Relaxed surfaces of Cu3As (I-43d)

Miller indices refer to the conventional cell with roughly a = 9.6 Å. A slab's termination, or an adsorbate's site, needn't be the most stable one. Unless it was free, the lattice is the bulk crystal's, which may come from another functional.

A (100) slab (16 As and 48 Cu atoms), relaxed in RPBE with the first 40 atoms held:
64
Lattice="9.7946 0 0 0 9.7946 0 0 0 23.3197" pbc="T T F"
As 1.914 6.679 5.539
As 7.881 8.013 5.539
Cu 9.329 6.13 6.365
Cu 0.466 8.562 6.365
Cu 6.655 6.216 6.451
Cu 3.14 8.476 6.451
Cu 2.022 0.913 6.811
Cu 7.773 3.984 6.811
Cu 7.958 0.254 6.901
Cu 1.837 4.643 6.901
Cu 3.896 6.248 7.172
Cu 5.899 8.444 7.172
As 4.38 0.47 7.423
Cu 6.191 2.083 7.383
Cu 3.603 2.814 7.383
As 5.414 4.427 7.423
Cu 1.329 6.838 8.171
Cu 8.466 7.854 8.171
As 0.256 0.332 8.297
As 9.539 4.565 8.297
Cu 8.503 2.141 8.618
Cu 1.291 2.756 8.618
Cu 6.69 0.307 9.119
Cu 3.105 4.59 9.119
Cu 2.756 0.656 9.252
Cu 7.038 4.241 9.252
Cu 5.205 6.055 9.754
Cu 4.59 8.637 9.754
Cu 9.138 6.189 10.102
As 2.775 7.02 10.084
As 7.02 7.672 10.084
Cu 0.656 8.503 10.102
Cu 0.656 1.291 10.717
As 7.02 2.123 10.736
As 2.775 2.775 10.736
Cu 9.138 3.606 10.717
Cu 4.59 1.157 11.066
Cu 5.205 3.74 11.066
Cu 7.038 5.554 11.567
Cu 2.756 9.138 11.567
Cu 3.156 5.148 11.676
Cu 6.638 9.544 11.676
Cu 1.339 7.055 12.221
Cu 8.455 7.637 12.221
As 9.554 5.248 12.52
As 0.241 9.444 12.52
Cu 8.47 1.944 12.645
Cu 1.325 2.953 12.645
As 5.418 5.366 13.399
Cu 3.612 6.973 13.422
Cu 6.183 7.719 13.422
As 4.376 9.326 13.399
Cu 5.884 1.364 13.659
Cu 3.911 3.533 13.659
Cu 1.856 5.145 13.901
Cu 7.938 9.547 13.901
Cu 7.775 5.812 14.006
Cu 2.019 8.88 14.006
Cu 0.464 1.229 14.443
Cu 3.134 1.314 14.374
Cu 6.66 3.583 14.374
Cu 9.331 3.668 14.443
As 7.884 1.782 15.277
As 1.91 3.115 15.277

A (100) slab with H added as an adsorbate (16 As, 48 Cu and 1 H atoms), relaxed in RPBE with the first 40 atoms held:
65
Lattice="9.7946 0 0 0 9.7946 0 0 0 23.3197" pbc="T T F"
As 1.914 6.679 5.539
As 7.881 8.013 5.539
Cu 9.329 6.13 6.365
Cu 0.466 8.562 6.365
Cu 6.655 6.216 6.451
Cu 3.14 8.476 6.451
Cu 2.022 0.913 6.811
Cu 7.773 3.984 6.811
Cu 7.958 0.254 6.901
Cu 1.837 4.643 6.901
Cu 3.896 6.248 7.172
Cu 5.899 8.444 7.172
As 4.38 0.47 7.423
Cu 6.191 2.083 7.383
Cu 3.603 2.814 7.383
As 5.414 4.427 7.423
Cu 1.329 6.838 8.171
Cu 8.466 7.854 8.171
As 0.256 0.332 8.297
As 9.539 4.565 8.297
Cu 8.503 2.141 8.618
Cu 1.291 2.756 8.618
Cu 6.69 0.307 9.119
Cu 3.105 4.59 9.119
Cu 2.756 0.656 9.252
Cu 7.038 4.241 9.252
Cu 5.205 6.055 9.754
Cu 4.59 8.637 9.754
Cu 9.138 6.189 10.102
As 2.775 7.02 10.084
As 7.02 7.672 10.084
Cu 0.656 8.503 10.102
Cu 0.656 1.291 10.717
As 7.02 2.123 10.736
As 2.775 2.775 10.736
Cu 9.138 3.606 10.717
Cu 4.59 1.157 11.066
Cu 5.205 3.74 11.066
Cu 7.038 5.554 11.567
Cu 2.756 9.138 11.567
Cu 3.183 5.164 11.697
Cu 6.613 9.527 11.708
Cu 8.463 7.684 12.133
Cu 1.333 7.054 12.22
As 9.513 5.264 12.523
As 0.227 9.482 12.516
Cu 1.313 2.949 12.645
Cu 8.437 1.863 12.665
As 5.393 5.37 13.321
Cu 3.607 7.003 13.442
As 4.37 9.374 13.359
Cu 5.915 1.371 13.69
Cu 3.9 3.569 13.714
Cu 6.129 7.775 13.691
Cu 1.829 5.156 13.895
Cu 2.007 8.902 13.994
Cu 7.959 9.451 14.036
Cu 7.787 5.979 14.056
Cu 6.722 3.642 14.275
Cu 3.128 1.33 14.396
Cu 9.32 3.675 14.413
Cu 0.453 1.231 14.475
H 7.582 7.703 14.564
As 7.869 1.806 15.271
As 1.899 3.133 15.281

A (100) slab with H added as an adsorbate (16 As, 48 Cu and 1 H atoms), relaxed in RPBE with the first 40 atoms held:
65
Lattice="9.7946 0 0 0 9.7946 0 0 0 23.3197" pbc="T T F"
As 1.914 6.679 5.539
As 7.881 8.013 5.539
Cu 9.329 6.13 6.365
Cu 0.466 8.562 6.365
Cu 6.655 6.216 6.451
Cu 3.14 8.476 6.451
Cu 2.022 0.913 6.811
Cu 7.773 3.984 6.811
Cu 7.958 0.254 6.901
Cu 1.837 4.643 6.901
Cu 3.896 6.248 7.172
Cu 5.899 8.444 7.172
As 4.38 0.47 7.423
Cu 6.191 2.083 7.383
Cu 3.603 2.814 7.383
As 5.414 4.427 7.423
Cu 1.329 6.838 8.171
Cu 8.466 7.854 8.171
As 0.256 0.332 8.297
As 9.539 4.565 8.297
Cu 8.503 2.141 8.618
Cu 1.291 2.756 8.618
Cu 6.69 0.307 9.119
Cu 3.105 4.59 9.119
Cu 2.756 0.656 9.252
Cu 7.038 4.241 9.252
Cu 5.205 6.055 9.754
Cu 4.59 8.637 9.754
Cu 9.138 6.189 10.102
As 2.775 7.02 10.084
As 7.02 7.672 10.084
Cu 0.656 8.503 10.102
Cu 0.656 1.291 10.717
As 7.02 2.123 10.736
As 2.775 2.775 10.736
Cu 9.138 3.606 10.717
Cu 4.59 1.157 11.066
Cu 5.205 3.74 11.066
Cu 7.038 5.554 11.567
Cu 2.756 9.138 11.567
Cu 3.133 5.124 11.724
Cu 6.66 9.567 11.723
Cu 1.357 7.071 12.229
Cu 8.44 7.621 12.229
As 9.546 5.27 12.506
As 0.25 9.423 12.507
Cu 8.461 1.899 12.642
Cu 1.335 2.997 12.643
As 5.46 5.406 13.401
As 4.336 9.282 13.401
Cu 3.59 6.935 13.51
Cu 6.204 7.753 13.506
Cu 1.757 5.183 13.946
Cu 8.035 9.508 13.944
Cu 5.948 1.105 14.021
Cu 3.846 3.796 14.029
Cu 7.758 5.746 14.02
Cu 2.039 8.947 14.021
Cu 0.531 1.242 14.412
Cu 3.229 1.415 14.383
Cu 6.571 3.484 14.384
Cu 9.265 3.655 14.412
H 4.888 2.443 14.452
As 7.987 1.753 15.33
As 1.807 3.143 15.332

A (100) slab with H added as an adsorbate (16 As, 48 Cu and 1 H atoms), relaxed in RPBE with the first 40 atoms held:
65
Lattice="9.7946 0 0 0 9.7946 0 0 0 23.3197" pbc="T T F"
As 1.914 6.679 5.539
As 7.881 8.013 5.539
Cu 9.329 6.13 6.365
Cu 0.466 8.562 6.365
Cu 6.655 6.216 6.451
Cu 3.14 8.476 6.451
Cu 2.022 0.913 6.811
Cu 7.773 3.984 6.811
Cu 7.958 0.254 6.901
Cu 1.837 4.643 6.901
Cu 3.896 6.248 7.172
Cu 5.899 8.444 7.172
As 4.38 0.47 7.423
Cu 6.191 2.083 7.383
Cu 3.603 2.814 7.383
As 5.414 4.427 7.423
Cu 1.329 6.838 8.171
Cu 8.466 7.854 8.171
As 0.256 0.332 8.297
As 9.539 4.565 8.297
Cu 8.503 2.141 8.618
Cu 1.291 2.756 8.618
Cu 6.69 0.307 9.119
Cu 3.105 4.59 9.119
Cu 2.756 0.656 9.252
Cu 7.038 4.241 9.252
Cu 5.205 6.055 9.754
Cu 4.59 8.637 9.754
Cu 9.138 6.189 10.102
As 2.775 7.02 10.084
As 7.02 7.672 10.084
Cu 0.656 8.503 10.102
Cu 0.656 1.291 10.717
As 7.02 2.123 10.736
As 2.775 2.775 10.736
Cu 9.138 3.606 10.717
Cu 4.59 1.157 11.066
Cu 5.205 3.74 11.066
Cu 7.038 5.554 11.567
Cu 2.756 9.138 11.567
Cu 3.137 5.118 11.708
Cu 6.636 9.571 11.722
Cu 1.338 7.018 12.204
Cu 8.41 7.63 12.242
Cu 8.665 1.739 12.408
As 9.515 5.244 12.535
As 0.217 9.397 12.558
Cu 1.306 2.945 12.652
As 5.391 5.336 13.352
As 4.344 9.284 13.389
Cu 3.584 6.929 13.487
Cu 6.155 7.698 13.457
Cu 3.873 3.569 13.852
Cu 1.8 5.137 13.926
Cu 7.726 5.766 14.017
Cu 1.999 8.824 14.023
Cu 7.883 9.531 13.96
Cu 5.698 1.268 14.119
Cu 3.075 1.288 14.368
Cu 9.25 3.629 14.419
Cu 0.433 1.206 14.464
Cu 6.515 3.595 14.504
As 7.825 1.791 15.274
As 1.842 3.084 15.288
H 7.741 1.739 16.807

A (100) slab with CH3 added as an adsorbate (16 As, 1 C, 48 Cu and 3 H atoms), relaxed in RPBE with the first 40 atoms held:
68
Lattice="9.7946 0 0 0 9.7946 0 0 0 23.3197" pbc="T T F"
As 1.914 6.679 5.539
As 7.881 8.013 5.539
Cu 9.329 6.13 6.365
Cu 0.466 8.562 6.365
Cu 6.655 6.216 6.451
Cu 3.14 8.476 6.451
Cu 2.022 0.913 6.811
Cu 7.773 3.984 6.811
Cu 7.958 0.254 6.901
Cu 1.837 4.643 6.901
Cu 3.896 6.248 7.172
Cu 5.899 8.444 7.172
As 4.38 0.47 7.423
Cu 6.191 2.083 7.383
Cu 3.603 2.814 7.383
As 5.414 4.427 7.423
Cu 1.329 6.838 8.171
Cu 8.466 7.854 8.171
As 0.256 0.332 8.297
As 9.539 4.565 8.297
Cu 8.503 2.141 8.618
Cu 1.291 2.756 8.618
Cu 6.69 0.307 9.119
Cu 3.105 4.59 9.119
Cu 2.756 0.656 9.252
Cu 7.038 4.241 9.252
Cu 5.205 6.055 9.754
Cu 4.59 8.637 9.754
Cu 9.138 6.189 10.102
As 2.775 7.02 10.084
As 7.02 7.672 10.084
Cu 0.656 8.503 10.102
Cu 0.656 1.291 10.717
As 7.02 2.123 10.736
As 2.775 2.775 10.736
Cu 9.138 3.606 10.717
Cu 4.59 1.157 11.066
Cu 5.205 3.74 11.066
Cu 7.038 5.554 11.567
Cu 2.756 9.138 11.567
Cu 3.191 5.173 11.684
Cu 6.487 9.44 11.752
Cu 1.32 7.05 12.211
Cu 8.417 7.698 12.169
As 9.47 5.29 12.525
As 0.226 9.469 12.515
Cu 8.486 1.986 12.624
Cu 1.357 2.906 12.662
As 5.315 5.364 13.212
As 4.366 9.32 13.396
Cu 3.581 6.997 13.454
Cu 3.896 3.519 13.676
Cu 5.84 1.358 13.751
Cu 1.814 5.138 13.873
Cu 7.955 9.644 13.878
Cu 6.178 7.839 13.995
Cu 1.981 8.872 14.004
Cu 6.726 3.634 14.052
Cu 7.767 6.005 14.085
Cu 3.098 1.301 14.374
Cu 9.351 3.686 14.398
Cu 0.435 1.23 14.471
As 7.841 1.892 15.252
As 1.906 3.123 15.282
C 7.23 7.225 15.74
H 7.684 6.281 16.123
H 7.891 8.034 16.07
H 6.268 7.295 16.271

A (100) slab with CH3 added as an adsorbate (16 As, 1 C, 48 Cu and 3 H atoms), relaxed in RPBE with the first 40 atoms held:
68
Lattice="9.7946 0 0 0 9.7946 0 0 0 23.3197" pbc="T T F"
As 1.914 6.679 5.539
As 7.881 8.013 5.539
Cu 9.329 6.13 6.365
Cu 0.466 8.562 6.365
Cu 6.655 6.216 6.451
Cu 3.14 8.476 6.451
Cu 2.022 0.913 6.811
Cu 7.773 3.984 6.811
Cu 7.958 0.254 6.901
Cu 1.837 4.643 6.901
Cu 3.896 6.248 7.172
Cu 5.899 8.444 7.172
As 4.38 0.47 7.423
Cu 6.191 2.083 7.383
Cu 3.603 2.814 7.383
As 5.414 4.427 7.423
Cu 1.329 6.838 8.171
Cu 8.466 7.854 8.171
As 0.256 0.332 8.297
As 9.539 4.565 8.297
Cu 8.503 2.141 8.618
Cu 1.291 2.756 8.618
Cu 6.69 0.307 9.119
Cu 3.105 4.59 9.119
Cu 2.756 0.656 9.252
Cu 7.038 4.241 9.252
Cu 5.205 6.055 9.754
Cu 4.59 8.637 9.754
Cu 9.138 6.189 10.102
As 2.775 7.02 10.084
As 7.02 7.672 10.084
Cu 0.656 8.503 10.102
Cu 0.656 1.291 10.717
As 7.02 2.123 10.736
As 2.775 2.775 10.736
Cu 9.138 3.606 10.717
Cu 4.59 1.157 11.066
Cu 5.205 3.74 11.066
Cu 7.038 5.554 11.567
Cu 2.756 9.138 11.567
Cu 6.638 9.459 11.618
Cu 3.804 5.652 11.853
Cu 1.247 7.005 12.096
Cu 8.427 7.603 12.32
Cu 8.641 1.586 12.372
Cu 1.1 3.047 12.625
As 9.45 5.248 12.692
As 0.315 9.364 12.652
Cu 6.193 1.789 13.078
Cu 3.796 3.427 13.157
Cu 5.982 7.529 13.162
As 4.618 9.516 13.253
Cu 2.05 5.189 13.643
Cu 3.319 7.464 13.55
Cu 7.711 9.544 13.914
Cu 7.331 5.656 13.994
Cu 2.255 0.07 14.059
Cu 8.552 3.481 14.079
As 4.796 5.608 14.229
Cu 0.047 1.326 14.557
Cu 5.983 3.583 14.732
Cu 4.319 1.543 14.754
As 2.135 2.538 14.92
As 7.471 1.755 15.352
C 1.89 3.463 16.702
H 0.896 3.92 16.727
H 2.67 4.223 16.816
H 1.983 2.703 17.485

A (100) slab (16 As and 48 Cu atoms), relaxed in RPBE with the first 40 atoms held:
64
Lattice="9.7946 0 0 0 9.7946 0 0 0 23.3197" pbc="T T F"
As 1.914 6.679 5.539
As 7.881 8.013 5.539
Cu 9.329 6.13 6.365
Cu 0.466 8.562 6.365
Cu 6.655 6.216 6.451
Cu 3.14 8.476 6.451
Cu 2.022 0.913 6.811
Cu 7.773 3.984 6.811
Cu 7.958 0.254 6.901
Cu 1.837 4.643 6.901
Cu 3.896 6.248 7.172
Cu 5.899 8.444 7.172
As 4.38 0.47 7.423
Cu 6.191 2.083 7.383
Cu 3.603 2.814 7.383
As 5.414 4.427 7.423
Cu 1.329 6.838 8.171
Cu 8.466 7.854 8.171
As 0.256 0.332 8.297
As 9.539 4.565 8.297
Cu 8.503 2.141 8.618
Cu 1.291 2.756 8.618
Cu 6.69 0.307 9.119
Cu 3.105 4.59 9.119
Cu 2.756 0.656 9.252
Cu 7.038 4.241 9.252
Cu 5.205 6.055 9.754
Cu 4.59 8.637 9.754
Cu 9.138 6.189 10.102
As 2.775 7.02 10.084
As 7.02 7.672 10.084
Cu 0.656 8.503 10.102
Cu 0.656 1.291 10.717
As 7.02 2.123 10.736
As 2.775 2.775 10.736
Cu 9.138 3.606 10.717
Cu 4.59 1.157 11.066
Cu 5.205 3.74 11.066
Cu 7.038 5.554 11.567
Cu 2.756 9.138 11.567
Cu 3.158 5.143 11.692
Cu 6.627 9.545 11.697
Cu 1.342 7.053 12.217
Cu 8.436 7.641 12.223
As 9.55 5.252 12.519
As 0.229 9.444 12.516
Cu 8.457 1.947 12.653
Cu 1.345 2.936 12.661
As 5.42 5.376 13.393
As 4.353 9.316 13.409
Cu 3.6 6.964 13.453
Cu 6.178 7.733 13.475
Cu 5.864 1.314 13.779
Cu 3.919 3.571 13.768
Cu 1.837 5.142 13.91
Cu 7.947 9.547 13.92
Cu 7.775 5.829 14.011
Cu 1.999 8.868 14.009
Cu 6.678 3.574 14.321
Cu 0.448 1.222 14.445
Cu 3.103 1.32 14.353
Cu 9.332 3.674 14.435
As 7.889 1.791 15.294
As 1.889 3.113 15.296
